Relaxed point defects in NaLiBe3O4 (P-1)

Each is one defect in a periodic cell, named by the atoms that it adds and removes. Nearby atoms may have rearranged, and its site needn't be the most stable one. Unless it was free, the lattice is the bulk crystal's, which may come from another functional.

One O vacancy (Be36Li12Na12O47), relaxed in r2SCAN:
107
Lattice="6.2931 6.5151 0.0764 0.7784 -6.0028 8.4281 9.8937 -12.4684 8.4222" pbc="T T T"
Li 2.964 2.262 0.937
Be 5.141 3.671 0.914
Be 7.092 4.75 1.309
O 4.355 2.856 2.06
O 2.728 0.63 2.418
O 1.351 -1.704 2.782
Li 4.456 -0.905 3.008
Be 3.908 1.567 3.106
Be 9.059 1.576 3.137
Be 2.598 -2.686 3.198
Na 6.421 2.715 3.221
Be 6.757 -0.159 3.389
O 5.247 0.704 3.496
O 2.205 -3.963 4.228
O 3.714 -2.031 4.211
O 8.852 -2.013 4.244
O 5.813 -6.666 4.976
O 6.964 -0.173 5.022
Be 4.304 -5.814 5.085
Be 5.457 0.687 5.129
Be 3.32 -3.308 5.243
Be 8.453 -3.287 5.279
Na 5.78 -2.185 5.301
Na 10.922 -2.163 5.334
Be 8.294 -1.035 5.413
Li 6.589 -5.054 5.47
Li 7.75 1.435 5.508
O 4.562 -4.288 5.672
O 9.696 -4.273 5.696
O 8.322 -6.61 6.071
O 9.479 -0.108 6.119
O 6.68 -8.827 6.405
O 7.831 -2.33 6.458
O 1.629 -4.736 7.243
Be 5.107 -4.22 7.226
Be 10.26 -4.219 7.241
O 6.77 -4.713 7.286
O 11.91 -4.69 7.3
Na 5.454 -6.926 7.354
Na 10.594 -6.935 7.375
Be 2.857 -5.76 7.443
Na 6.593 -0.452 7.397
Li 7.997 -8.181 7.543
Be 8 -5.748 7.468
Be 13.133 -5.726 7.486
Be 7.055 -3.146 7.611
Be 12.194 -3.125 7.632
Li 9.147 -1.666 7.578
O 9.461 -9.201 7.793
O 5.456 -2.704 7.794
O 10.59 -2.698 7.828
O 9.353 -5.155 8.193
O 4.193 -5.142 8.179
O 14.48 -5.127 8.213
O 2.489 -6.832 8.714
O 7.635 -6.816 8.741
O 12.76 -6.785 8.764
O 6.383 -9.256 9.097
O 7.53 -2.767 9.156
Li 7.833 -10.28 9.347
Be 4.776 -8.824 9.291
Be 9.967 -8.843 9.326
Be 3.831 -6.217 9.443
Li 8.983 -3.792 9.394
Na 10.317 -11.562 9.52
Be 8.981 -6.224 9.462
Be 14.105 -6.196 9.49
Na 6.361 -5.035 9.548
O 5.063 -7.256 9.62
O 10.225 -7.273 9.646
Na 11.526 -5.006 9.576
Be 6.717 -7.742 9.686
Be 11.844 -7.71 9.712
O 15.33 -7.232 9.671
O 9.149 -9.632 10.477
O 10.296 -3.128 10.52
O 7.496 -11.845 10.81
O 8.666 -5.368 10.861
O 7.272 -7.689 11.233
O 12.408 -7.659 11.262
Li 9.215 -13.401 11.411
Be 8.678 -10.923 11.519
Li 10.39 -6.905 11.466
Na 6.051 -9.781 11.605
Na 11.163 -9.777 11.693
Be 8.517 -8.67 11.654
Be 13.641 -8.653 11.674
Be 11.505 -12.642 11.793
Be 12.672 -6.133 11.848
O 9.997 -11.795 11.911
O 11.166 -5.285 11.956
O 8.119 -9.943 12.69
O 13.254 -9.928 12.712
O 14.763 -8.001 12.69
O 11.721 -12.658 13.425
Be 10.216 -11.808 13.541
Na 10.542 -14.673 13.684
Be 14.371 -9.272 13.723
Be 7.918 -13.537 13.791
Be 13.05 -13.523 13.807
Li 12.529 -11.061 13.918
O 15.616 -10.254 14.146
O 14.227 -12.585 14.509
O 12.58 -14.822 14.84
Be 9.885 -16.725 15.616
Be 11.809 -15.636 15.996
Li 13.874 -14.17 15.999
